Relaxed structures from a DFT study of these cases:
- an O vacancy near the interface of amorphous Al2O3 on amorphous InGaZn4O7
- an O vacancy with added 2 H near the interface of amorphous Al2O3 on amorphous InGaZn4O7

They can include metastable forms and reference structures, such as a clean host or a free molecule. Learned potentials proposed many of the starting structures, and made any amorphous part.

A periodic cell (Al52Ga11H2In11O154Zn44, charge +3, net moment 1 μB), relaxed in r2SCAN:
274
Lattice="11 0 0 0 11 0 0 0 25.5228" pbc="T T T"
O 2.195 0.304 0.017
Al 3.635 1.335 0.033
Zn 3.602 4.399 0.01
O 5.598 3.957 0.135
Zn 0.563 1.31 0.159
Al 10.659 4.579 0.325
Zn 2.297 6.921 0.325
O 8.549 7.644 0.287
Zn 10.541 7.89 0.39
Zn 5.088 8.609 0.379
Ga 6.668 0.48 0.508
In 7.371 5.706 0.495
O 7.018 9.704 0.615
O 3.217 8.807 0.775
Zn 8.661 2.315 1.376
O 3.039 5.581 1.432
O 6.036 7.149 1.424
O 4.024 1.866 1.689
O 10.459 1.567 1.827
O 7.785 4.048 2.006
O 6.921 1.397 2.114
O 10.815 4.507 2.143
O 0.904 7.569 2.072
In 5.722 3.173 2.231
In 7.754 8.447 2.155
Zn 4.499 6.469 2.403
Zn 1.405 5.677 2.564
Zn 2.409 8.861 2.604
Zn 10.794 10.898 2.762
Ga 3.146 0.927 3.037
O 9.607 9.377 2.956
O 1.758 10.669 3.03
Zn 0.418 2.741 3.144
O 4.92 4.791 3.334
O 8.515 6.817 3.274
Zn 10.614 7.737 3.523
In 9.057 4.726 3.554
O 3.88 7.907 3.594
O 7.061 9.623 3.733
Zn 6.456 0.595 3.826
O 2.234 2.394 3.808
O 4.517 10.945 3.79
O 2.058 5.443 4.423
Zn 5.273 9.045 4.415
O 5.476 2.397 4.548
Ga 8.797 10.052 4.622
O 10.295 3.331 4.702
In 3.494 3.804 4.709
O 10.431 0.143 4.803
Zn 5.795 5.695 4.817
O 1.093 8.446 4.782
Zn 2.712 7.268 5.038
O 10.17 6.326 5.075
Zn 1.255 10.406 5.105
O 7.665 4.949 5.189
Ga 8.232 6.935 5.19
O 7.84 0.509 5.386
O 6.412 7.373 5.436
Zn 4.525 0.725 5.637
In 0.486 4.823 5.732
Zn 9.571 1.637 5.869
O 9.001 8.592 5.858
O 2.678 0.31 6.144
O 4.766 4.62 6.148
In 6.592 3.285 6.199
O 5.171 9.829 6.268
In 10.965 8.014 6.506
O 1.931 3.592 6.657
O 3.411 7.742 6.769
Zn 1.657 1.66 6.945
Zn 6.761 10.823 6.897
H 8.674 5.216 7.142
Zn 5.458 8.043 7.075
O 5.666 1.488 7.234
O 8.401 2.635 7.224
H 8.08 8.94 7.211
Zn 3.122 9.666 7.304
O 0.773 6.248 7.394
O 10.862 1.426 7.526
O 1.032 9.479 7.482
O 8.792 5.963 7.757
O 7.489 9.268 7.943
Zn 4.71 5.072 8.029
Zn 2.517 6.886 8.212
O 6.404 4.149 8.32
Zn 9.896 2.766 8.514
Ga 1.959 3.865 8.511
Zn 4.285 1.228 8.593
O 5.488 6.83 8.56
Zn 0.249 10.815 8.579
Zn 7.005 2.371 8.764
Zn 10.445 5.872 8.817
O 2.614 2.182 8.935
Zn 7.194 5.82 8.904
O 4.003 10.335 8.982
O 3.106 5.131 9.145
O 0.236 4.071 9.283
O 9.671 10.421 9.702
In 8.459 8.757 9.784
O 2.361 7.707 9.9
O 5.755 1.483 10.043
O 8.636 2.301 10.09
O 10.309 7.24 10.175
O 1.271 0.052 10.282
O 7.473 7.062 10.434
Zn 5.407 7.356 10.402
In 2.827 9.604 10.647
Zn 5.456 10.542 10.553
Ga 8.623 0.562 10.773
In 2.229 1.76 11.035
Ga 0.972 7.329 11.02
O 7.335 10.252 11.068
Zn 3.374 5.199 11.22
Zn 0.352 4.381 11.331
O 4.746 8.889 11.346
Ga 8.302 3.58 11.435
O 6.55 4.005 11.379
Ga 5.362 2.581 11.457
Zn 10.896 10.261 11.474
O 3.675 3.278 11.57
O 3.658 0.332 11.744
O 9.504 4.925 11.67
Zn 8.873 6.865 11.828
O 4.866 6.196 11.941
O 1.561 5.799 11.98
O 1.119 8.879 11.996
O 0.649 2.656 12.097
O 9.656 0.482 12.268
O 9.305 8.662 12.509
Zn 6.342 5.378 12.84
O 8.383 2.621 13.018
Zn 7.745 9.658 13.026
O 5.648 1.609 13.122
Zn 4.678 7.849 13.058
Ga 10.168 2.03 13.219
Al 4.136 0.525 13.422
O 7.974 6.223 13.603
Zn 10.918 8.612 13.622
Zn 9.637 5.284 13.807
O 2.912 7.536 13.841
Al 1.891 6.085 14.005
Zn 4.239 3.313 14.089
O 0.094 6.697 14.13
O 6.342 8.349 14.075
O 3.164 1.68 14.188
Ga 6.997 2.416 14.226
Zn 1.55 2.696 14.161
O 2.64 4.447 14.177
O 6.115 4.095 14.335
O 4.186 9.972 14.332
O 0.242 1.209 14.383
O 10.475 3.704 14.36
O 7.161 10.686 14.564
O 1.162 9.596 14.799
Al 2.787 8.905 14.939
Al 7.546 7.331 14.981
Al 5.758 9.77 15.258
Al 0.321 10.973 15.553
O 7.752 1.887 15.804
O 9.082 7.802 15.796
O 1.644 5.985 15.888
O 9.652 10.41 15.923
Al 8.07 0.175 15.993
O 4.253 5.711 15.974
Al 0.028 6.766 15.99
O 4.551 3.247 16.143
Al 10.715 3.779 16.108
Al 2.843 4.496 16.12
Al 5.819 4.794 16.081
O 1.444 3.238 16.227
O 6.738 6.393 16.194
O 5.31 0.161 16.539
O 10.01 5.407 16.511
O 3.139 8.396 16.575
O 6.433 8.919 16.671
O 7.335 4.161 16.978
Al 9.692 8.974 16.98
O 0.856 0.517 17.051
Al 4.805 1.79 17.114
O 0.29 8.198 17.06
O 9.804 2.868 17.236
Al 3.518 6.505 17.434
Al 1.578 1.978 17.517
Al 8.52 5.335 17.547
Al 7.914 2.536 17.558
O 7.708 0.033 17.74
Al 6.409 7.461 17.784
Al 1.88 8.644 17.838
O 3.248 1.519 17.918
O 2.987 4.759 17.89
Al 6.062 10.257 17.984
O 6.128 2.337 18.212
O 5.035 6.506 18.41
O 7.778 6.605 18.533
O 2.413 7.2 18.628
O 9.439 9.436 18.67
O 2.195 10.037 18.832
O 1.06 2.937 18.899
O 5.911 8.805 19.033
O 8.754 1.909 19.115
Al 10.175 3.064 19.112
O 9.158 4.573 19.089
Al 3.305 0.342 19.249
O 5.067 0.129 19.325
Al 8.919 0.146 19.263
Al 2.473 4.182 19.45
Al 5.71 3.1 19.732
O 3.902 3.111 20.062
O 6.446 4.69 20.06
O 1.119 5.277 20.075
Al 5.184 5.93 20.08
O 0.704 8.402 20.127
Al 9.976 8.513 20.067
Al 8.172 5.622 20.15
O 10.657 0.239 20.263
Al 2 6.954 20.333
Al 1.171 10.133 20.42
O 9.296 7.008 20.46
O 3.556 5.588 20.623
Al 4.998 8.657 20.554
O 7.731 10.788 20.569
O 2.429 0.429 20.793
Al 6.083 0.346 20.873
O 10.522 3.006 20.952
O 3.273 8.35 20.97
O 5.844 2.063 21.152
O 5.844 7.18 21.165
Al 0.575 4.328 21.427
Al 10.736 1.403 21.682
O 9.514 9.177 21.668
O 5.28 9.976 21.666
Al 4.16 2.624 21.821
O 2.199 3.722 22.049
O 8.391 5.522 22.012
O 1.814 6.632 22.137
Al 9.024 7.275 22.197
Al 8.378 10.451 22.249
O 0.949 10.049 22.359
O 9.234 1.083 22.54
Al 3.278 5.343 22.492
Al 2.339 0.302 22.589
Al 2.946 8.078 22.742
O 3.935 1.145 22.793
O 4.679 4.07 22.772
O 6.825 0.31 23.001
O 1.053 1.597 22.969
O 10.807 4.782 22.973
Al 5.95 7.24 23.044
O 7.637 7.899 23.04
O 4.191 6.845 23.141
Al 8.977 4.539 23.307
O 10.422 7.477 23.301
O 7.558 3.35 23.357
Al 10.605 9.302 23.373
Al 5.065 10.558 23.394
Al 7.898 1.636 23.544
O 3.253 9.837 23.502
Al 0.814 6.343 23.655
Al 1.648 3.257 23.789
Al 6.031 4.178 23.89
O 8.946 9.906 23.933
O 2.289 5.088 24.085
O 6.484 5.851 24.092
O 5.766 8.856 24.111
O 1.921 7.859 24.228
Al 7.705 8.83 24.596
O 3.036 2.74 24.779
Al 2.124 9.557 25.02
O 5.068 0.399 25.096
O 0.401 3.158 25.129
O 9.051 4.725 25.095
O 0.295 9.544 25.094
O 8.025 1.469 25.273
O 0.351 6.129 25.43

A periodic cell (Al52Ga11H2In11O154Zn44, charge +1, net moment 1 μB), relaxed in r2SCAN:
274
Lattice="11 0 0 0 11 0 0 0 25.5228" pbc="T T T"
O 2.134 0.301 0.018
Al 3.574 1.334 0.047
Zn 3.517 4.37 0.052
Zn 0.513 1.316 0.214
O 5.46 3.875 0.17
O 8.528 7.755 0.189
Al 10.638 4.571 0.347
Zn 2.244 6.923 0.325
Zn 5.047 8.628 0.381
Ga 6.605 0.489 0.503
Zn 10.485 7.892 0.459
O 6.967 9.722 0.598
In 7.514 5.817 0.67
O 3.158 8.807 0.783
Zn 8.582 2.289 1.414
O 5.946 7.197 1.445
O 2.919 5.576 1.45
O 3.903 1.856 1.706
O 10.382 1.533 1.857
O 7.692 3.944 2.047
O 6.823 1.362 2.115
O 10.779 4.457 2.147
O 0.79 7.6 2.127
In 7.708 8.447 2.14
In 5.624 3.161 2.259
Zn 4.399 6.493 2.37
Zn 1.278 5.708 2.581
O 8.577 6.566 2.559
Zn 2.314 8.867 2.603
Zn 10.696 10.875 2.825
O 9.506 9.347 3.007
Ga 3.027 0.924 3.06
O 1.649 10.646 3.075
Zn 0.299 2.771 3.17
O 4.754 4.808 3.308
In 8.912 4.771 3.585
Zn 10.463 7.69 3.602
O 3.721 7.873 3.62
O 6.941 9.589 3.69
Zn 6.332 0.548 3.801
O 2.109 2.402 3.802
O 4.402 10.91 3.754
O 5.3 2.409 4.423
Zn 5.169 8.992 4.388
O 1.83 5.466 4.468
Ga 8.645 10.011 4.648
O 10.183 3.358 4.74
In 3.293 3.866 4.684
Zn 5.64 5.747 4.746
O 10.307 0.133 4.838
O 0.865 8.384 4.92
O 9.835 6.279 5.002
O 7.438 4.928 5.139
Zn 2.529 7.288 5.086
Zn 1.111 10.357 5.21
O 7.697 0.481 5.362
O 6.292 7.388 5.392
Zn 4.407 0.695 5.596
In 0.259 4.888 5.838
Ga 8.053 6.805 5.751
Zn 9.524 1.63 5.852
O 8.857 8.615 5.866
O 2.558 0.386 6.091
In 6.313 3.271 6.098
O 4.585 4.668 6.098
O 5.044 9.811 6.199
O 1.786 3.654 6.689
In 10.76 8.151 6.728
O 3.316 7.747 6.788
Zn 6.658 10.8 6.89
Zn 1.558 1.696 6.979
O 8.182 2.605 6.983
O 5.505 1.502 7.089
Zn 5.371 8.116 7.111
H 8.54 3.496 7.25
Zn 3.044 9.704 7.279
O 0.623 6.314 7.426
H 8.19 6.654 7.351
O 0.976 9.677 7.396
O 10.736 1.55 7.592
Zn 4.764 5.203 7.966
O 6.345 4.109 8.185
Zn 2.422 6.894 8.23
O 9.191 4.608 8.324
O 6.892 9.719 8.442
Ga 2.111 3.87 8.526
O 5.685 6.824 8.466
Zn 4.292 1.199 8.572
Zn 0.185 10.908 8.631
Zn 7.493 5.64 8.668
Zn 6.997 2.416 8.786
Zn 10.088 2.917 8.784
O 2.631 2.138 8.865
In 8.567 8.625 8.933
O 3.97 10.321 8.9
Zn 10.514 5.755 9.032
O 3.202 5.193 9.117
O 0.594 4.016 9.563
O 9.634 10.278 9.701
O 5.752 1.437 9.93
O 2.469 7.76 9.894
O 8.638 2.214 10.039
Zn 5.83 10.27 10.061
O 1.28 0.017 10.248
O 7.737 7.081 10.164
Zn 5.694 7.337 10.319
O 10.592 7.059 10.396
In 2.967 9.662 10.651
Ga 8.661 0.466 10.796
In 2.194 1.754 10.985
Ga 1.235 7.305 11.146
Zn 3.568 5.16 11.192
O 4.906 8.878 11.212
Ga 5.399 2.441 11.415
Ga 8.373 3.497 11.407
O 6.605 3.882 11.366
Zn 10.888 10.054 11.401
O 7.244 10.55 11.392
O 3.736 3.23 11.495
Zn 0.492 4.436 11.507
O 9.574 4.833 11.68
Zn 9.001 7.048 11.665
O 3.571 0.369 11.802
O 5.052 6.205 11.868
O 9.918 0.554 12.113
O 1.813 5.78 12.089
O 1.286 8.889 12.065
O 0.809 2.687 12.242
O 9.438 8.735 12.603
Zn 6.47 5.313 12.792
Zn 4.789 7.888 12.944
O 8.438 2.521 13.001
Zn 7.777 9.662 13.019
O 5.632 1.638 13.162
Ga 10.25 2.016 13.209
Al 4.144 0.518 13.435
O 8.054 6.278 13.507
Zn 9.714 5.333 13.701
Zn 0.04 8.62 13.67
O 3.07 7.53 13.863
Al 2.056 6.072 14.034
Zn 4.328 3.252 14.096
O 6.411 8.363 14.072
Ga 7.064 2.377 14.213
Zn 1.635 2.656 14.188
O 2.754 4.414 14.237
O 0.232 6.681 14.158
O 3.229 1.627 14.342
O 6.213 4.085 14.34
O 4.261 9.963 14.325
O 10.475 3.744 14.356
O 0.225 1.257 14.497
O 7.226 10.695 14.614
Al 7.618 7.319 14.928
Al 2.888 8.905 14.945
O 1.264 9.619 14.851
Al 5.823 9.772 15.254
Al 0.381 10.974 15.601
O 7.793 1.893 15.831
O 9.114 7.801 15.792
O 1.793 6.011 15.939
Al 8.137 0.184 16.022
O 4.336 5.7 16.007
Al 0.152 6.734 16.005
O 9.713 10.405 15.969
Al 10.742 3.774 16.088
Al 2.95 4.449 16.147
Al 5.898 4.798 16.064
O 4.61 3.25 16.159
O 1.479 3.255 16.244
O 6.822 6.394 16.171
O 5.33 0.159 16.556
O 10.101 5.418 16.555
O 3.199 8.398 16.595
O 6.41 8.909 16.693
O 7.385 4.177 16.995
Al 9.732 8.944 16.979
O 0.891 0.525 17.109
Al 4.835 1.783 17.117
O 0.34 8.187 17.061
O 9.841 2.884 17.244
Al 3.526 6.497 17.421
Al 1.607 2 17.534
Al 8.571 5.362 17.543
Al 7.947 2.557 17.564
O 7.728 0.005 17.754
Al 6.426 7.457 17.78
Al 1.927 8.643 17.832
O 3.276 1.535 17.936
O 3.045 4.734 17.924
Al 6.071 10.245 17.989
O 6.158 2.34 18.221
O 5.044 6.525 18.423
O 7.796 6.609 18.54
O 2.427 7.192 18.634
O 9.464 9.413 18.672
O 2.217 10.023 18.846
O 1.086 2.943 18.924
O 8.783 1.902 19.103
Al 10.198 3.072 19.106
O 9.167 4.575 19.098
O 5.94 8.807 19.065
O 5.074 0.135 19.329
Al 8.928 0.135 19.254
Al 3.312 0.344 19.255
Al 2.491 4.188 19.484
Al 5.722 3.097 19.735
O 3.92 3.105 20.104
O 6.446 4.691 20.058
O 1.113 5.29 20.071
Al 5.178 5.927 20.086
O 0.709 8.399 20.147
Al 9.981 8.493 20.074
Al 8.167 5.616 20.153
O 10.651 0.241 20.268
Al 2.001 6.955 20.339
Al 1.164 10.134 20.423
O 9.311 6.985 20.477
O 3.551 5.576 20.637
Al 5.01 8.641 20.572
O 7.731 10.8 20.563
O 2.42 0.421 20.793
Al 6.082 0.344 20.875
O 10.517 3.024 20.944
O 3.28 8.332 20.986
O 5.879 2.068 21.162
O 5.829 7.158 21.195
Al 0.547 4.361 21.43
Al 10.714 1.422 21.674
O 9.492 9.178 21.654
O 5.267 9.981 21.665
Al 4.221 2.627 21.852
O 8.341 5.537 22.031
O 2.161 3.755 22.056
O 1.801 6.625 22.146
Al 8.992 7.287 22.2
Al 8.376 10.476 22.235
O 0.925 10.054 22.367
O 9.202 1.125 22.527
Al 3.255 5.33 22.517
Al 2.319 0.311 22.585
O 3.929 1.141 22.778
O 4.681 4.08 22.819
Al 2.938 8.066 22.754
O 1.033 1.605 22.945
O 6.804 0.315 23.002
O 10.759 4.796 22.977
O 7.6 7.927 23.022
Al 5.94 7.215 23.094
O 4.176 6.826 23.171
Al 8.919 4.571 23.349
O 10.399 7.48 23.287
O 7.515 3.372 23.41
Al 10.584 9.299 23.383
Al 5.035 10.559 23.392
O 3.224 9.841 23.503
Al 7.865 1.653 23.553
Al 0.778 6.347 23.663
Al 1.6 3.251 23.78
O 8.932 9.942 23.904
Al 6 4.209 24.008
O 2.247 5.087 24.104
O 5.723 8.865 24.105
O 6.493 5.873 24.224
O 1.894 7.86 24.224
Al 7.671 8.883 24.568
O 2.975 2.719 24.762
Al 2.079 9.557 25.019
O 5.007 0.403 25.093
O 0.354 3.145 25.124
O 9.033 4.733 25.131
O 0.258 9.528 25.101
O 7.984 1.459 25.281
O 0.313 6.137 25.444

A periodic cell (Al52Ga11H2In11O154Zn44, charge +2), relaxed in r2SCAN:
274
Lattice="11 0 0 0 11 0 0 0 25.5228" pbc="T T T"
O 2.164 0.308 0.033
Al 3.6 1.346 0.042
Zn 3.543 4.388 0.026
Zn 0.534 1.314 0.2
O 5.496 3.896 0.159
O 8.537 7.75 0.193
Al 10.662 4.571 0.347
Zn 2.249 6.946 0.357
Zn 10.503 7.893 0.393
Zn 5.079 8.644 0.394
Ga 6.63 0.506 0.511
In 7.531 5.821 0.633
O 6.988 9.736 0.613
O 3.197 8.822 0.793
Zn 8.606 2.333 1.403
O 2.968 5.58 1.447
O 6.016 7.195 1.457
O 3.939 1.888 1.698
O 10.4 1.561 1.85
O 6.851 1.395 2.126
O 7.722 4.007 2.056
O 0.859 7.6 2.069
In 7.744 8.464 2.146
In 5.656 3.191 2.236
O 10.81 4.473 2.151
Zn 4.447 6.5 2.352
Zn 1.323 5.707 2.57
O 8.738 6.645 2.626
Zn 2.344 8.879 2.617
Zn 10.711 10.904 2.806
Ga 3.06 0.948 3.038
O 9.533 9.383 3.018
O 1.677 10.679 3.053
Zn 0.326 2.787 3.159
O 4.841 4.84 3.317
Zn 10.462 7.663 3.469
In 8.937 4.816 3.613
O 3.795 7.883 3.609
O 6.98 9.586 3.72
Zn 6.363 0.546 3.796
O 2.137 2.418 3.803
O 4.43 10.935 3.751
Zn 5.205 9.009 4.411
O 5.289 2.429 4.457
O 1.886 5.473 4.46
In 3.362 3.874 4.643
O 10.202 3.388 4.734
Ga 8.693 10.019 4.673
O 10.342 0.161 4.838
Zn 5.691 5.808 4.773
O 0.974 8.413 4.768
O 9.907 6.345 5.098
Zn 2.621 7.283 5.065
Zn 1.16 10.391 5.13
O 7.494 4.989 5.195
O 7.722 0.488 5.376
O 6.346 7.426 5.489
Zn 4.414 0.719 5.596
Zn 9.531 1.647 5.849
In 0.32 4.883 5.815
Ga 8.102 6.855 5.862
O 8.918 8.669 5.956
O 2.56 0.382 6.113
In 6.322 3.306 6.104
O 4.602 4.713 6.082
O 5.028 9.844 6.202
In 10.853 8.086 6.508
O 1.797 3.655 6.705
O 3.34 7.74 6.797
Zn 6.671 10.799 6.877
Zn 1.549 1.706 6.969
O 8.189 2.631 6.979
O 5.538 1.511 7.128
Zn 5.435 8.183 7.188
H 8.528 3.521 7.271
Zn 3.032 9.689 7.255
O 0.603 6.325 7.433
O 0.951 9.58 7.384
H 8.31 6.753 7.483
O 10.732 1.543 7.597
Zn 4.732 5.214 7.952
O 6.31 4.108 8.187
Zn 2.403 6.905 8.22
O 9.114 4.591 8.435
O 6.747 9.628 8.401
Ga 2.097 3.872 8.541
O 5.675 6.809 8.505
Zn 4.269 1.212 8.556
Zn 0.187 10.859 8.568
Zn 7.449 5.659 8.695
Zn 6.948 2.405 8.763
Zn 10.07 2.911 8.775
O 2.614 2.138 8.875
O 3.887 10.341 8.912
Zn 10.478 5.756 9.011
O 3.185 5.199 9.123
O 0.566 4.029 9.554
In 8.205 8.806 9.584
O 9.616 10.297 9.632
O 2.429 7.736 9.902
O 5.752 1.399 9.969
O 8.599 2.213 10.041
Zn 5.658 10.298 10.039
O 1.214 0.012 10.239
O 7.628 6.991 10.321
O 10.494 7.126 10.321
Zn 5.524 7.257 10.352
In 2.888 9.639 10.664
Ga 8.654 0.496 10.768
In 2.167 1.734 10.978
Ga 1.142 7.298 11.107
Zn 3.488 5.147 11.209
O 4.848 8.869 11.215
O 7.366 10.239 11.153
Ga 5.369 2.466 11.414
Ga 8.339 3.528 11.39
O 6.57 3.907 11.352
Zn 10.861 10.073 11.415
O 3.696 3.218 11.483
Zn 0.459 4.402 11.507
O 9.555 4.846 11.706
Zn 9.009 6.912 11.742
O 3.529 0.34 11.793
O 4.963 6.18 11.922
O 1.231 8.871 12.048
O 1.733 5.784 12.068
O 9.802 0.494 12.166
O 0.744 2.644 12.21
O 9.413 8.682 12.563
Zn 6.425 5.317 12.808
O 8.406 2.53 12.972
Zn 4.748 7.89 12.97
Zn 7.779 9.621 13.02
O 5.641 1.586 13.114
Ga 10.206 1.998 13.217
Al 4.128 0.506 13.418
O 8.023 6.239 13.548
Zn 0.008 8.6 13.668
Zn 9.673 5.29 13.779
O 3.021 7.524 13.855
Al 2.006 6.067 14.027
Zn 4.3 3.263 14.113
O 6.397 8.353 14.059
Ga 7.037 2.363 14.198
Zn 1.609 2.635 14.182
O 2.71 4.407 14.214
O 0.184 6.666 14.151
O 3.226 1.636 14.308
O 6.176 4.061 14.33
O 4.242 9.951 14.317
O 0.229 1.208 14.449
O 10.456 3.694 14.365
O 7.216 10.688 14.57
O 1.236 9.596 14.841
Al 7.591 7.311 14.949
Al 2.861 8.892 14.948
Al 5.809 9.769 15.247
Al 0.362 10.955 15.592
O 7.785 1.881 15.804
O 9.106 7.783 15.791
O 1.746 5.992 15.92
O 9.693 10.385 15.947
Al 8.12 0.171 16
O 4.305 5.69 15.992
Al 0.114 6.73 16.003
Al 10.733 3.753 16.099
Al 2.91 4.456 16.141
Al 5.871 4.783 16.073
O 1.468 3.234 16.236
O 4.595 3.243 16.161
O 6.779 6.386 16.173
O 5.336 0.153 16.539
O 10.076 5.396 16.537
O 3.187 8.387 16.591
O 6.442 8.911 16.674
O 7.377 4.162 16.985
Al 9.717 8.937 16.982
O 0.873 0.518 17.092
Al 4.83 1.775 17.116
O 0.325 8.177 17.064
O 9.827 2.863 17.247
Al 3.532 6.489 17.429
Al 1.6 1.983 17.535
Al 7.938 2.533 17.558
Al 8.565 5.336 17.552
O 7.731 0.022 17.741
Al 6.427 7.45 17.776
Al 1.915 8.633 17.838
O 3.271 1.519 17.926
O 3.026 4.734 17.914
Al 6.081 10.244 17.983
O 6.153 2.333 18.214
O 5.052 6.507 18.416
O 7.802 6.603 18.527
O 2.433 7.187 18.635
O 9.458 9.418 18.669
O 2.217 10.023 18.836
O 1.081 2.938 18.917
O 5.934 8.799 19.044
O 8.771 1.904 19.115
Al 10.192 3.063 19.115
O 9.175 4.573 19.102
O 5.083 0.129 19.32
Al 8.934 0.138 19.257
Al 3.32 0.334 19.25
Al 2.493 4.184 19.48
Al 5.731 3.097 19.731
O 3.928 3.108 20.09
O 6.459 4.69 20.058
O 1.122 5.288 20.075
Al 5.189 5.925 20.086
O 0.715 8.399 20.134
Al 9.987 8.501 20.072
Al 8.176 5.619 20.157
O 10.66 0.242 20.262
Al 2.011 6.955 20.34
Al 1.175 10.133 20.419
O 9.306 6.998 20.473
O 3.561 5.58 20.633
Al 5.017 8.644 20.566
O 7.738 10.79 20.563
O 2.434 0.422 20.787
Al 6.09 0.344 20.868
O 10.525 3.018 20.949
O 3.289 8.339 20.983
O 5.882 2.065 21.155
O 5.845 7.163 21.184
Al 0.562 4.351 21.429
Al 10.728 1.416 21.676
O 9.515 9.184 21.66
O 5.282 9.98 21.664
Al 4.22 2.631 21.845
O 2.183 3.746 22.049
O 8.365 5.538 22.033
O 1.817 6.634 22.146
Al 9.011 7.288 22.203
Al 8.384 10.472 22.238
O 0.946 10.053 22.355
O 9.217 1.117 22.528
Al 3.274 5.335 22.51
Al 2.337 0.31 22.58
O 3.944 1.143 22.778
O 4.697 4.083 22.808
Al 2.953 8.072 22.756
O 1.048 1.601 22.948
O 6.819 0.316 23.008
O 10.783 4.792 22.977
O 7.616 7.937 23.016
Al 5.956 7.224 23.083
O 4.195 6.833 23.163
Al 8.948 4.563 23.341
O 10.417 7.484 23.296
O 7.538 3.372 23.4
Al 10.601 9.308 23.371
Al 5.053 10.567 23.392
O 3.243 9.846 23.506
Al 7.884 1.653 23.554
Al 0.805 6.346 23.663
Al 1.62 3.253 23.776
O 8.947 9.942 23.911
Al 6.023 4.213 23.986
O 2.266 5.087 24.094
O 5.747 8.87 24.114
O 6.512 5.879 24.206
O 1.92 7.861 24.236
Al 7.68 8.889 24.567
O 3 2.728 24.756
Al 2.109 9.564 25.025
O 5.034 0.413 25.098
O 0.377 3.146 25.124
O 9.053 4.725 25.131
O 0.283 9.545 25.089
O 8.003 1.478 25.287
O 0.331 6.132 25.436
